Relaxed point defects in TeMg4Se3 (R-3m)

Each is one defect in a periodic cell, named by the atoms that it adds and removes. Nearby atoms may have rearranged, and its site needn't be the most stable one. Unless it was free, the lattice is the bulk crystal's, which may come from another functional.

One Se vacancy (Mg28Se20Te7, charge +2), loosely relaxed in r2SCAN+rVV10:
55
Lattice="-9.8567 3.4145 0 -1.9713 10.2434 0 -1.9713 -1.1382 -12.8828" pbc="T T T"
Te -3.95 2.38 -12.808
Te -9.936 5.624 -12.797
Te -11.753 9.059 -12.796
Mg -5.932 1.131 -11.106
Mg -11.887 4.518 -11.057
Mg -7.868 4.549 -11.109
Mg -3.948 4.62 -11.054
Mg -9.804 7.94 -11.05
Mg -5.915 7.973 -11.116
Mg -11.832 11.405 -11.111
Se -5.923 3.445 -9.594
Se -7.86 6.844 -9.555
Se -9.879 3.407 -9.548
Se -11.824 6.802 -9.514
Se -3.943 6.848 -9.55
Se -9.862 10.247 -9.549
Se -5.934 10.231 -9.548
Mg -7.911 2.303 -8.059
Mg -3.953 2.253 -8.056
Mg -9.869 5.704 -8.013
Mg -5.881 5.704 -8.038
Mg -11.81 9.095 -8.02
Mg -7.904 9.098 -8.006
Mg -3.944 9.108 -7.981
Se -5.991 1.183 -6.494
Se -3.931 4.47 -6.489
Se -7.829 4.614 -6.494
Se -9.852 7.974 -6.435
Se -11.882 11.404 -6.365
Se -1.964 1.062 -6.347
Se -5.857 8.004 -6.348
Mg -9.65 3.534 -5.046
Mg -3.938 6.588 -5.045
Mg -6.124 10.367 -5.045
Mg -5.918 3.418 -4.908
Mg -1.951 3.4 -4.903
Mg -7.881 6.856 -4.907
Mg -9.885 10.24 -4.91
Se -3.923 2.235 -3.342
Se -9.876 5.671 -3.319
Se -5.888 5.718 -3.347
Se -1.986 5.731 -3.324
Se -7.836 9.11 -3.329
Se -9.915 12.519 -3.339
Mg -7.875 4.542 -1.769
Mg -3.956 4.554 -1.774
Mg -9.851 7.97 -1.763
Mg -7.882 11.393 -1.768
Mg -1.966 1.41 -1.625
Mg -6.144 7.844 -1.63
Mg -11.593 11.246 -1.622
Te -3.945 6.888 -0.113
Te -5.871 10.24 -0.099
Te -2.008 10.226 -0.1
Te -5.915 3.414 -0.011

One Te vacancy (Mg28Se21Te6, charge -2), relaxed in r2SCAN+rVV10:
55
Lattice="-9.8567 3.4145 0 -1.9713 10.2434 0 -1.9713 -1.1382 -12.8828" pbc="T T T"
Te -3.934 2.15 -12.875
Te -5.803 5.736 -12.864
Mg -11.823 4.005 -11.33
Mg -5.466 8.212 -11.284
Mg -12.211 11.61 -11.245
Mg -5.981 1.118 -11.08
Mg -3.869 4.499 -11.08
Mg -7.878 4.628 -11.091
Mg -9.856 7.975 -11.074
Se -5.917 3.416 -9.57
Se -7.905 6.834 -9.57
Se -9.877 10.258 -9.569
Se -9.798 3.455 -9.468
Se -11.824 6.848 -9.547
Se -3.944 6.768 -9.468
Se -5.973 10.265 -9.474
Mg -7.882 2.259 -7.999
Mg -3.923 2.28 -8.015
Mg -9.834 5.72 -8.019
Mg -5.943 5.706 -8.017
Mg -11.816 9.088 -8.023
Mg -7.918 9.115 -8.038
Mg -3.949 9.106 -7.986
Se -1.966 1.143 -6.45
Se -9.846 7.994 -6.461
Se -5.932 7.957 -6.455
Se -5.914 1.14 -6.448
Se -3.949 4.529 -6.434
Se -7.867 4.568 -6.439
Se -11.83 11.381 -6.443
Mg -9.849 3.418 -4.905
Mg -5.878 3.41 -4.856
Mg -1.981 3.435 -4.867
Mg -7.854 6.817 -4.874
Mg -3.965 6.805 -4.876
Mg -9.873 10.244 -4.878
Mg -5.916 10.266 -4.895
Se -7.824 2.26 -3.422
Se -9.853 5.754 -3.424
Se -4 9.069 -3.425
Se -3.925 2.266 -3.325
Se -5.89 5.693 -3.325
Se -1.974 5.68 -3.344
Se -7.879 9.109 -3.324
Mg -3.943 4.547 -1.819
Mg -5.921 7.894 -1.801
Mg -9.927 8.023 -1.813
Mg -7.817 11.405 -1.812
Mg -1.576 0.904 -1.635
Mg -8.342 4.298 -1.593
Mg -1.975 8.501 -1.577
Te -6.022 3.462 -0.007
Te -7.994 6.786 -0.028
Te -5.804 10.2 -0.003
Te -9.867 10.373 -0.019

One Te vacancy (Mg28Se21Te6, charge +1, atomic moments summing to 0.2 μB), relaxed in r2SCAN+rVV10:
55
Lattice="-9.8567 3.4145 0 -1.9713 10.2434 0 -1.9713 -1.1382 -12.8828" pbc="T T T"
Te -7.794 9.097 -12.876
Te -11.841 9.197 -12.881
Mg -5.938 1.145 -11.098
Mg -3.919 4.523 -11.104
Mg -11.833 4.55 -11.065
Mg -7.873 4.572 -11.108
Mg -9.846 7.976 -11.111
Mg -11.821 11.386 -11.053
Mg -5.916 7.956 -11.05
Se -9.877 3.407 -9.595
Se -5.915 3.411 -9.572
Se -11.825 6.836 -9.565
Se -7.894 6.821 -9.558
Se -3.942 6.859 -9.587
Se -9.85 10.241 -9.557
Se -5.892 10.233 -9.573
Mg -7.876 2.277 -7.996
Mg -3.944 2.282 -7.998
Mg -9.862 5.695 -7.987
Mg -5.919 5.69 -8.001
Mg -11.82 9.107 -7.986
Mg -7.884 9.1 -7.99
Mg -3.942 9.106 -7.991
Se -7.886 4.549 -6.454
Se -3.946 4.563 -6.463
Se -5.913 1.139 -6.446
Se -1.974 1.141 -6.446
Se -9.852 7.959 -6.429
Se -5.912 7.973 -6.438
Se -11.824 11.381 -6.445
Mg -9.856 3.417 -4.901
Mg -5.914 3.422 -4.903
Mg -1.978 3.415 -4.906
Mg -7.879 6.833 -4.891
Mg -3.936 6.827 -4.905
Mg -9.854 10.24 -4.894
Mg -5.922 10.246 -4.896
Se -7.905 2.289 -3.319
Se -3.947 2.281 -3.336
Se -9.856 5.664 -3.306
Se -5.904 5.701 -3.335
Se -1.973 5.686 -3.327
Se -7.883 9.112 -3.32
Se -3.921 9.116 -3.298
Mg -1.976 1.137 -1.84
Mg -3.952 4.546 -1.782
Mg -7.882 4.566 -1.843
Mg -9.878 8 -1.789
Mg -5.925 7.951 -1.785
Mg -1.964 7.972 -1.828
Mg -7.859 11.377 -1.795
Te -1.954 3.326 -0.012
Te -6.003 3.426 -0.016
Te -7.944 6.798 -0.012
Te -3.882 6.863 0.001

One Te vacancy (Mg28Se21Te6, charge -1, atomic moments summing to 0.3 μB), loosely relaxed in r2SCAN+rVV10:
55
Lattice="-9.8567 3.4145 0 -1.9713 10.2434 0 -1.9713 -1.1382 -12.8828" pbc="T T T"
Te -3.934 2.17 -12.881
Te -5.815 5.717 -12.869
Te -7.795 9.076 -12.876
Mg -11.83 4.083 -11.338
Mg -5.565 8.151 -11.274
Mg -12.108 11.552 -11.235
Mg -5.967 1.128 -11.08
Mg -3.879 4.503 -11.082
Mg -7.874 4.617 -11.095
Mg -9.852 7.974 -11.063
Se -5.916 3.415 -9.573
Se -11.825 6.849 -9.557
Se -7.888 6.832 -9.567
Se -9.868 10.255 -9.564
Se -9.836 3.433 -9.535
Se -3.943 6.813 -9.529
Se -5.934 10.254 -9.524
Mg -7.881 2.261 -8.004
Mg -3.923 2.284 -8.016
Mg -9.845 5.72 -8.026
Mg -5.931 5.706 -8.014
Mg -11.82 9.088 -8.019
Mg -7.901 9.11 -8.026
Mg -3.95 9.107 -7.988
Se -7.879 4.557 -6.453
Se -5.913 1.14 -6.447
Se -1.967 1.141 -6.447
Se -3.953 4.548 -6.448
Se -9.843 7.977 -6.444
Se -5.919 7.967 -6.441
Se -11.83 11.383 -6.446
Mg -9.848 3.419 -4.904
Mg -5.895 3.415 -4.866
Mg -1.977 3.435 -4.871
Mg -7.866 6.816 -4.876
Mg -3.954 6.806 -4.867
Mg -9.873 10.241 -4.877
Mg -5.917 10.265 -4.889
Se -7.863 2.271 -3.37
Se -9.855 5.711 -3.362
Se -3.963 9.093 -3.359
Se -3.931 2.271 -3.33
Se -5.907 5.694 -3.328
Se -1.972 5.68 -3.332
Se -7.881 9.11 -3.319
Mg -3.947 4.549 -1.831
Mg -5.924 7.906 -1.798
Mg -9.917 8.018 -1.811
Mg -7.83 11.396 -1.813
Mg -1.676 0.961 -1.645
Mg -8.249 4.358 -1.603
Mg -1.969 8.415 -1.574
Te -6.003 3.449 -0.018
Te -7.983 6.804 -0.022
Te -9.865 10.351 -0.012

One interstitial Se atom (Mg28Se22Te7, charge -2), loosely relaxed in r2SCAN+rVV10:
57
Lattice="-9.8567 3.4145 0 -1.9713 10.2434 0 -1.9713 -1.1382 -12.8828" pbc="T T T"
Te -7.941 2.284 -12.871
Te -9.866 5.666 -12.873
Te -7.904 9.111 -12.878
Mg -5.916 7.958 -11.218
Mg -11.773 11.217 -11.171
Mg -6.034 1.18 -11.056
Mg -3.924 4.34 -11.071
Mg -7.803 4.669 -11.055
Mg -9.868 7.954 -11.084
Mg -11.78 4.524 -11.013
Se -3.871 8.981 -10.305
Se -5.972 3.396 -9.55
Se -7.792 7.023 -9.594
Se -9.989 10.228 -9.557
Se -11.702 6.711 -9.541
Se -4.332 0.373 -9.381
Se -3.95 6.127 -9.36
Se -9.391 3.795 -9.323
Mg -7.841 2.266 -8.017
Mg -3.969 2.442 -8.011
Mg -6.027 5.64 -8.046
Mg -11.82 9.013 -7.978
Mg -7.909 9.206 -8.034
Mg -9.744 5.808 -7.939
Mg -3.932 9.2 -7.852
Se -9.834 8.031 -6.454
Se -5.919 7.964 -6.493
Se -11.842 11.394 -6.455
Se -1.962 1.163 -6.41
Se -7.944 11.4 -6.36
Se -3.914 4.468 -6.286
Se -7.799 4.63 -6.309
Mg -3.971 6.825 -4.954
Mg -9.852 3.424 -4.892
Mg -5.91 3.407 -4.86
Mg -1.959 3.415 -4.889
Mg -7.843 6.877 -4.885
Mg -5.948 10.233 -4.945
Mg -9.846 10.271 -4.89
Se -4.036 9.057 -3.466
Se -7.841 2.251 -3.401
Se -9.849 5.793 -3.444
Se -3.966 2.265 -3.294
Se -5.883 5.703 -3.288
Se -1.967 5.687 -3.34
Se -7.882 9.102 -3.32
Mg -2.063 1.128 -1.924
Mg -7.866 4.589 -1.871
Mg -1.979 7.916 -1.899
Mg -9.856 7.921 -1.779
Mg -5.897 7.967 -1.751
Mg -7.914 11.385 -1.758
Mg -3.937 4.534 -1.746
Te -9.93 3.42 -0.61
Te -1.962 3.339 -0.008
Te -3.915 6.816 -0.013
Te -9.889 10.206 -0.034

One interstitial Se atom (Mg28Se22Te7, charge -1, atomic moments summing to 0.6 μB), loosely relaxed in r2SCAN+rVV10:
57
Lattice="-9.8567 3.4145 0 -1.9713 10.2434 0 -1.9713 -1.1382 -12.8828" pbc="T T T"
Te -5.88 5.751 -12.859
Te -11.864 9.169 -12.864
Mg -6.069 8.14 -11.265
Mg -3.928 4.352 -11.201
Mg -11.624 11.501 -11.216
Mg -5.989 1.196 -11.11
Mg -7.833 4.686 -11.09
Mg -9.914 7.959 -11.089
Mg -11.784 4.327 -11.004
Se -3.934 8.193 -10.031
Se -6.072 3.326 -9.571
Se -11.703 6.642 -9.59
Se -7.819 6.973 -9.583
Se -9.937 10.217 -9.577
Se -4.133 0.297 -9.528
Se -9.623 3.644 -9.531
Se -3.946 5.775 -9.181
Mg -3.986 2.475 -8.07
Mg -7.845 9.203 -8.051
Mg -7.913 2.243 -8.036
Mg -9.788 5.745 -8.016
Mg -6.113 5.659 -7.97
Mg -11.68 8.995 -7.928
Mg -3.94 9.307 -7.834
Se -9.799 8.002 -6.452
Se -5.903 7.98 -6.478
Se -11.837 11.396 -6.474
Se -5.938 1.151 -6.426
Se -1.96 1.183 -6.4
Se -7.873 4.584 -6.391
Se -3.908 4.432 -6.223
Mg -3.942 6.828 -4.951
Mg -9.876 3.435 -4.891
Mg -5.904 3.397 -4.861
Mg -7.849 6.877 -4.888
Mg -9.838 10.292 -4.909
Mg -5.939 10.27 -4.904
Mg -1.947 3.436 -4.841
Se -7.884 2.306 -3.369
Se -9.842 5.785 -3.405
Se -3.971 9.096 -3.387
Se -3.957 2.267 -3.293
Se -5.891 5.735 -3.328
Se -1.942 5.75 -3.325
Se -7.887 9.136 -3.331
Mg -2.018 1.154 -1.891
Mg -7.881 4.656 -1.867
Mg -3.882 4.617 -1.797
Mg -9.839 8.011 -1.765
Mg -5.915 7.972 -1.759
Mg -1.975 8.006 -1.797
Mg -7.943 11.427 -1.803
Te -9.878 3.554 -0.327
Te -1.965 3.397 -0.062
Te -5.899 3.511 -0.084
Te -7.893 6.87 -0.008
Te -5.988 10.303 -0.042

One interstitial Te atom (Mg28Se21Te8, charge -2), relaxed in r2SCAN+rVV10:
57
Lattice="-9.8567 3.4145 0 -1.9713 10.2434 0 -1.9713 -1.1382 -12.8828" pbc="T T T"
Mg -7.909 4.427 -11.302
Mg -10.035 8.032 -11.342
Mg -5.806 8.071 -11.285
Mg -5.913 1.081 -11.177
Mg -11.811 4.589 -11.165
Mg -3.997 4.557 -11.171
Mg -11.828 11.396 -11.138
Te -7.958 6.883 -10.097
Se -3.931 0.018 -9.665
Se -9.863 3.446 -9.662
Se -5.934 3.355 -9.686
Se -3.993 6.822 -9.651
Se -11.9 6.85 -9.673
Se -9.882 10.238 -9.704
Mg -7.861 2.027 -8.097
Mg -3.949 2.252 -8.082
Mg -5.883 5.49 -8.105
Mg -9.906 5.805 -8.081
Mg -11.989 9.159 -8.079
Mg -3.83 9.247 -8.075
Mg -7.73 8.989 -7.866
Se -7.794 6.622 -6.984
Se -1.882 1.336 -6.554
Se -4.083 4.503 -6.527
Se -10.278 8.326 -6.454
Se -7.739 11.238 -6.535
Se -11.901 11.352 -6.539
Se -7.871 3.75 -6.357
Se -5.421 8.37 -6.367
Mg -5.891 3.286 -4.953
Mg -9.966 3.353 -5.039
Mg -1.993 3.523 -5.023
Mg -3.914 6.805 -5.036
Mg -9.886 10.4 -5.043
Mg -5.804 10.359 -4.931
Mg -7.875 6.878 -4.578
Se -3.915 2.331 -3.425
Se -9.885 5.668 -3.44
Se -5.877 5.682 -3.408
Se -2.025 5.716 -3.359
Se -7.878 9.15 -3.387
Se -3.871 9.178 -3.307
Se -9.832 12.419 -3.267
Mg -1.939 1.173 -1.857
Mg -7.882 4.535 -1.938
Mg -3.92 4.584 -1.858
Mg -9.904 7.987 -1.91
Mg -5.894 7.981 -1.857
Mg -1.998 7.977 -1.866
Mg -7.888 11.362 -1.865
Te -7.946 6.81 -0.229
Te -5.912 10.305 -0.195
Te -5.916 3.39 -0.125
Te -1.973 3.423 -0.079
Te -9.794 3.452 -0.068
Te -3.928 6.831 -0.134
Te -9.933 10.268 -0.085

One interstitial Mg atom (Mg29Se21Te7, charge +2), relaxed in r2SCAN+rVV10:
57
Lattice="-9.8567 3.4145 0 -1.9713 10.2434 0 -1.9713 -1.1382 -12.8828" pbc="T T T"
Mg -7.873 6.83 -11.981
Mg -11.83 11.381 -11.122
Mg -5.888 1.178 -11.046
Mg -7.905 4.151 -10.969
Mg -3.925 4.507 -11.05
Mg -11.878 4.559 -11.049
Mg -10.196 8.179 -10.978
Mg -5.552 8.158 -10.967
Se -3.941 0.028 -9.504
Se -9.914 3.387 -9.523
Se -5.896 3.396 -9.504
Se -11.859 6.822 -9.51
Se -7.889 6.831 -9.522
Se -3.897 6.796 -9.521
Se -9.861 10.301 -9.524
Mg -9.889 5.666 -7.968
Mg -5.875 5.68 -7.96
Mg -7.893 9.139 -7.963
Mg -7.906 2.282 -7.927
Mg -3.942 2.278 -7.915
Mg -11.813 9.118 -7.924
Mg -3.944 9.086 -7.917
Se -7.885 4.564 -6.464
Se -9.851 7.963 -6.461
Se -1.97 1.137 -6.43
Se -3.938 4.55 -6.429
Se -5.923 7.958 -6.448
Se -11.83 11.386 -6.418
Se -7.891 11.38 -6.433
Mg -9.844 3.441 -4.909
Mg -5.905 3.406 -4.915
Mg -1.963 3.413 -4.889
Mg -7.898 6.818 -4.924
Mg -3.935 6.825 -4.907
Mg -9.873 10.231 -4.91
Mg -5.921 10.25 -4.914
Se -7.882 2.281 -3.366
Se -5.902 5.676 -3.354
Se -7.902 9.098 -3.357
Se -3.938 9.12 -3.353
Se -3.943 2.255 -3.346
Se -9.835 5.7 -3.343
Se -1.981 5.698 -3.344
Mg -5.918 7.966 -2.063
Mg -7.839 4.522 -1.86
Mg -1.965 8.021 -1.868
Mg -7.933 11.361 -1.87
Mg -1.924 1.173 -1.846
Mg -3.934 4.486 -1.846
Mg -9.913 7.989 -1.84
Te -9.821 3.452 -0.052
Te -9.907 10.263 -0.055
Te -5.905 3.365 -0.048
Te -1.972 3.411 0.001
Te -7.996 6.769 -0.022
Te -3.824 6.757 -0.032
Te -5.917 10.374 -0.027

One interstitial Mg atom (Mg29Se21Te7, charge +1, atomic moments summing to 0.3 μB), relaxed in r2SCAN+rVV10:
57
Lattice="-9.8567 3.4145 0 -1.9713 10.2434 0 -1.9713 -1.1382 -12.8828" pbc="T T T"
Te -3.967 2.245 -12.88
Te -7.867 9.092 -12.791
Mg -7.892 6.542 -11.855
Mg -5.875 1.147 -11.056
Mg -3.942 4.523 -11.092
Mg -11.838 4.592 -11.085
Mg -11.873 11.371 -11.126
Mg -7.889 3.937 -10.965
Mg -10.095 8.233 -10.987
Mg -5.655 8.18 -10.97
Se -3.91 0.076 -9.504
Se -9.939 3.39 -9.518
Se -5.851 3.398 -9.501
Se -3.925 6.811 -9.542
Se -11.819 6.874 -9.549
Se -9.883 10.373 -9.521
Se -7.87 7.026 -9.428
Mg -9.86 5.712 -8.007
Mg -5.904 5.711 -7.987
Mg -7.913 2.303 -7.914
Mg -3.909 2.298 -7.938
Mg -11.819 9.129 -7.948
Mg -3.954 9.089 -7.934
Mg -7.884 9.213 -7.942
Se -7.888 4.575 -6.475
Se -9.858 7.985 -6.452
Se -5.917 1.162 -6.42
Se -1.959 1.158 -6.448
Se -3.937 4.564 -6.441
Se -5.905 7.971 -6.428
Se -11.839 11.391 -6.412
Mg -9.862 3.442 -4.905
Mg -5.902 3.421 -4.909
Mg -1.955 3.414 -4.9
Mg -7.903 6.822 -4.919
Mg -3.947 6.833 -4.897
Mg -9.868 10.235 -4.901
Mg -5.904 10.256 -4.904
Se -7.878 2.283 -3.363
Se -9.854 5.676 -3.356
Se -5.915 5.658 -3.378
Se -1.981 5.681 -3.356
Se -7.881 9.099 -3.355
Se -3.939 2.252 -3.327
Se -3.959 9.128 -3.34
Mg -5.919 7.916 -1.981
Mg -9.947 7.998 -1.858
Mg -1.942 8.043 -1.877
Mg -7.898 11.299 -1.856
Mg -1.946 1.146 -1.819
Mg -7.854 4.53 -1.843
Mg -3.944 4.503 -1.831
Te -5.913 3.293 -0.102
Te -8.066 6.798 -0.148
Te -3.776 6.79 -0.141
Te -9.836 3.455 -0.031
Te -9.895 10.249 -0.037

Se in place of one Mg atom (Mg27Se22Te7, charge +2), loosely relaxed in r2SCAN+rVV10:
56
Lattice="-9.8567 3.4145 0 -1.9713 10.2434 0 -1.9713 -1.1382 -12.8828" pbc="T T T"
Te -9.866 5.577 -12.869
Te -11.815 2.353 -12.773
Te -5.858 5.672 -12.769
Te -7.91 9.088 -12.762
Se -5.934 7.96 -11.518
Mg -5.899 1.19 -10.969
Mg -7.919 4.508 -10.969
Mg -3.867 4.553 -10.961
Mg -11.785 11.353 -10.989
Mg -11.852 4.607 -10.947
Mg -9.889 7.919 -10.946
Se -3.944 0.074 -9.512
Se -9.854 3.387 -9.513
Se -5.925 3.423 -9.512
Se -11.828 6.829 -9.497
Se -7.949 6.775 -9.503
Se -3.875 6.789 -9.516
Se -9.839 10.251 -9.512
Mg -5.902 5.715 -7.998
Mg -7.856 9.088 -8.005
Mg -3.962 9.081 -8.014
Mg -7.883 2.273 -7.946
Mg -3.968 2.278 -7.932
Mg -9.852 5.649 -7.946
Mg -11.817 9.129 -7.947
Se -1.973 1.115 -6.423
Se -3.936 4.55 -6.42
Se -7.874 4.562 -6.418
Se -9.848 7.968 -6.433
Se -5.901 7.964 -6.429
Se -11.843 11.395 -6.414
Se -7.898 11.36 -6.417
Mg -5.909 3.406 -4.975
Mg -9.891 3.432 -4.916
Mg -1.95 3.404 -4.94
Mg -7.89 6.84 -4.938
Mg -3.908 6.848 -4.909
Mg -9.878 10.222 -4.937
Mg -5.906 10.197 -4.918
Se -3.948 2.197 -3.365
Se -7.932 2.313 -3.368
Se -5.854 5.704 -3.355
Se -9.846 5.691 -3.319
Se -1.968 5.681 -3.322
Se -7.883 9.098 -3.314
Se -3.939 9.098 -3.21
Mg -3.951 4.409 -1.992
Mg -7.773 4.597 -1.97
Mg -8.008 11.435 -1.991
Mg -5.976 7.929 -1.855
Mg -1.959 1.21 -1.845
Mg -1.902 7.93 -1.848
Mg -9.856 7.961 -1.796
Te -5.899 3.379 -0.06
Te -2.043 3.506 -0.023
Te -9.755 10.258 -0.012

Se in place of one Mg atom (Mg27Se22Te7, charge -2), loosely relaxed in r2SCAN+rVV10:
56
Lattice="-9.8567 3.4145 0 -1.9713 10.2434 0 -1.9713 -1.1382 -12.8828" pbc="T T T"
Te -11.802 2.29 -12.836
Mg -9.888 7.937 -11.17
Mg -5.882 1.12 -11.137
Mg -7.939 4.519 -11.124
Mg -3.93 4.553 -11.109
Mg -11.818 4.514 -11.006
Mg -5.886 7.978 -11.007
Mg -11.903 11.433 -11.015
Se -8.001 6.785 -9.754
Se -5.923 3.354 -9.58
Se -9.809 3.451 -9.594
Se -3.966 6.699 -9.624
Se -11.836 6.831 -9.593
Se -9.917 10.25 -9.632
Se -6.017 10.272 -9.622
Mg -5.89 5.525 -8.154
Mg -8.024 9.264 -8.137
Mg -3.825 2.202 -8.002
Mg -7.929 2.28 -8.034
Mg -9.821 5.696 -8.035
Mg -11.897 9.186 -7.982
Se -6.719 7.529 -6.811
Se -5.758 1.15 -6.458
Se -7.913 4.428 -6.45
Se -3.983 4.602 -6.461
Se -9.932 8.04 -6.495
Se -4.73 8.574 -6.493
Se -1.82 1.445 -6.372
Se -11.495 11.307 -6.358
Mg -9.865 3.37 -4.989
Mg -5.898 3.426 -4.939
Mg -1.951 3.539 -4.925
Mg -3.737 6.842 -4.893
Mg -9.673 10.239 -4.925
Mg -5.705 10.39 -4.932
Mg -7.984 6.74 -4.772
Se -5.839 5.74 -3.396
Se -7.775 9.112 -3.398
Se -7.8 2.298 -3.309
Se -3.901 2.318 -3.32
Se -9.812 5.686 -3.297
Se -1.911 5.695 -3.298
Se -3.801 9.177 -3.208
Mg -1.937 1.167 -1.751
Mg -7.844 4.537 -1.797
Mg -3.913 4.572 -1.771
Mg -9.808 7.98 -1.8
Mg -5.853 7.964 -1.811
Mg -1.922 8.006 -1.752
Mg -7.834 11.392 -1.809
Te -7.889 6.819 -0.095
Te -5.894 3.414 -0.022
Te -1.931 3.435 -0.012
Te -3.926 6.827 -0.019
Te -5.89 10.235 -0.043
Te -9.83 10.261 -0.045

Se in place of one Mg atom (Mg27Se22Te7, charge -4), loosely relaxed in r2SCAN+rVV10:
56
Lattice="-9.8567 3.4145 0 -1.9713 10.2434 0 -1.9713 -1.1382 -12.8828" pbc="T T T"
Te -7.882 2.252 -12.823
Te -3.938 2.261 -12.834
Te -9.858 5.678 -12.848
Te -11.819 9.138 -12.844
Mg -5.949 1.138 -11.11
Mg -3.943 4.508 -11.119
Mg -7.843 4.572 -11.119
Mg -9.867 7.959 -11.129
Mg -11.828 4.492 -11.004
Mg -5.861 8.002 -10.988
Mg -11.902 11.4 -10.995
Se -4.117 0.09 -9.655
Se -9.696 3.512 -9.675
Se -3.967 6.629 -9.659
Se -11.815 6.828 -9.572
Se -7.906 6.849 -9.598
Se -9.878 10.209 -9.574
Se -5.924 3.412 -9.499
Mg -7.961 2.193 -7.998
Mg -3.879 2.298 -7.991
Mg -9.887 5.65 -7.958
Mg -5.977 5.719 -8.014
Mg -11.833 9.096 -7.963
Mg -7.867 9.095 -7.97
Se -3.925 9.15 -7.304
Se -9.837 7.952 -6.485
Se -5.721 1.134 -6.417
Se -7.995 4.353 -6.415
Se -4.059 4.718 -6.426
Se -6.477 7.612 -6.268
Se -1.983 1.827 -6.219
Se -11.27 11.012 -6.209
Mg -3.974 7.275 -5.621
Mg -5.533 10.058 -5.572
Mg -10.225 3.179 -5.55
Mg -5.909 3.399 -4.836
Mg -2.062 3.791 -4.769
Mg -8.133 6.579 -4.771
Mg -9.511 10.114 -4.759
Se -3.931 9.098 -3.444
Se -7.78 2.24 -3.237
Se -3.955 2.356 -3.239
Se -5.964 5.605 -3.247
Se -9.877 5.693 -3.172
Se -7.86 9.034 -3.199
Se -1.898 5.7 -3.146
Mg -2.02 1.125 -1.88
Mg -5.882 7.896 -1.871
Mg -1.938 8.016 -1.872
Mg -7.872 4.519 -1.785
Mg -3.955 4.547 -1.771
Mg -7.848 11.375 -1.785
Mg -9.835 7.958 -1.728
Te -3.939 6.843 -0.034
Te -5.879 10.198 -0.04
Te -1.993 10.23 -0.008

Se in place of one Mg atom (Mg27Se22Te7, charge +1, atomic moments summing to 0.6 μB), loosely relaxed in r2SCAN+rVV10:
56
Lattice="-9.8567 3.4145 0 -1.9713 10.2434 0 -1.9713 -1.1382 -12.8828" pbc="T T T"
Te -9.779 5.673 -12.854
Te -5.857 5.669 -12.762
Te -7.861 9.132 -12.761
Se -6.017 7.902 -11.514
Mg -11.836 11.373 -11.052
Mg -5.869 1.196 -10.971
Mg -7.923 4.52 -10.958
Mg -11.837 4.559 -11.027
Mg -3.861 4.564 -10.968
Mg -9.866 7.924 -10.951
Se -3.935 0.081 -9.51
Se -9.872 3.363 -9.536
Se -5.93 3.423 -9.506
Se -11.844 6.807 -9.519
Se -3.87 6.78 -9.508
Se -9.847 10.255 -9.527
Se -8.052 6.717 -9.392
Mg -7.892 2.263 -7.957
Mg -3.96 2.267 -7.95
Mg -5.923 5.722 -8.012
Mg -11.822 9.119 -7.971
Mg -7.87 9.072 -8.031
Mg -3.972 9.071 -8.031
Mg -9.898 5.632 -7.926
Se -1.974 1.111 -6.412
Se -7.879 4.537 -6.404
Se -3.943 4.543 -6.414
Se -9.874 7.99 -6.415
Se -5.909 7.956 -6.428
Se -7.892 11.35 -6.427
Se -11.85 11.395 -6.417
Mg -5.912 3.392 -4.96
Mg -9.879 3.428 -4.9
Mg -1.955 3.422 -4.919
Mg -7.905 6.832 -4.94
Mg -3.916 6.838 -4.901
Mg -9.885 10.235 -4.927
Mg -5.913 10.195 -4.915
Se -3.94 2.193 -3.35
Se -7.911 2.295 -3.38
Se -9.853 5.724 -3.344
Se -5.875 5.688 -3.337
Se -1.983 5.704 -3.3
Se -7.884 9.104 -3.317
Se -3.952 9.087 -3.242
Mg -3.949 4.41 -1.966
Mg -8.011 11.431 -1.959
Mg -7.799 4.597 -1.89
Mg -5.96 7.945 -1.866
Mg -1.923 1.197 -1.813
Mg -9.835 7.964 -1.783
Mg -1.904 7.981 -1.8
Te -9.726 3.543 -0.085
Te -5.841 3.359 -0.036
Te -1.989 3.526 -0.022
Te -9.76 10.262 -0.008

Se in place of one Mg atom (Mg27Se22Te7, charge -3, atomic moments summing to 0.6 μB), loosely relaxed in r2SCAN+rVV10:
56
Lattice="-9.8567 3.4145 0 -1.9713 10.2434 0 -1.9713 -1.1382 -12.8828" pbc="T T T"
Te -7.867 2.263 -12.875
Te -3.931 2.277 -12.871
Te -5.905 5.69 -12.881
Te -13.776 12.508 -12.865
Mg -5.935 1.113 -11.141
Mg -7.912 4.527 -11.095
Mg -3.925 4.554 -11.104
Mg -9.852 7.951 -11.138
Mg -11.819 4.496 -11.008
Mg -5.85 7.989 -11.008
Mg -11.866 11.392 -10.992
Se -4.093 0.067 -9.682
Se -7.921 6.819 -9.664
Se -5.923 3.376 -9.554
Se -9.789 3.451 -9.583
Se -3.945 6.702 -9.605
Se -11.818 6.84 -9.61
Se -9.855 10.207 -9.591
Mg -5.907 5.552 -8.113
Mg -7.945 2.186 -7.996
Mg -3.864 2.238 -8.011
Mg -9.763 5.723 -8.006
Mg -11.84 9.081 -7.995
Mg -7.79 9.108 -7.971
Se -4.455 9.275 -6.85
Se -5.787 1.174 -6.464
Se -6.435 7.392 -6.499
Se -9.798 8.023 -6.489
Se -1.852 1.779 -6.366
Se -8.02 4.329 -6.413
Se -3.995 4.624 -6.434
Se -11.47 11.081 -6.318
Mg -10.213 3.187 -5.382
Mg -4.064 7.123 -5.315
Mg -5.766 10.394 -4.984
Mg -5.928 3.422 -4.91
Mg -1.968 3.719 -4.828
Mg -8.08 6.633 -4.815
Mg -9.639 10.188 -4.849
Se -7.773 9.081 -3.366
Se -7.786 2.248 -3.284
Se -3.909 2.295 -3.306
Se -5.875 5.646 -3.31
Se -3.858 9.097 -3.303
Se -9.851 5.704 -3.235
Se -1.896 5.704 -3.225
Mg -1.947 1.14 -1.795
Mg -7.856 4.523 -1.825
Mg -3.913 4.57 -1.774
Mg -5.867 7.911 -1.831
Mg -9.837 7.962 -1.772
Mg -1.919 7.993 -1.807
Mg -7.853 11.376 -1.809
Te -5.885 10.211 -0.059
Te -7.88 6.812 -0.034
Te -9.824 10.255 -0.01
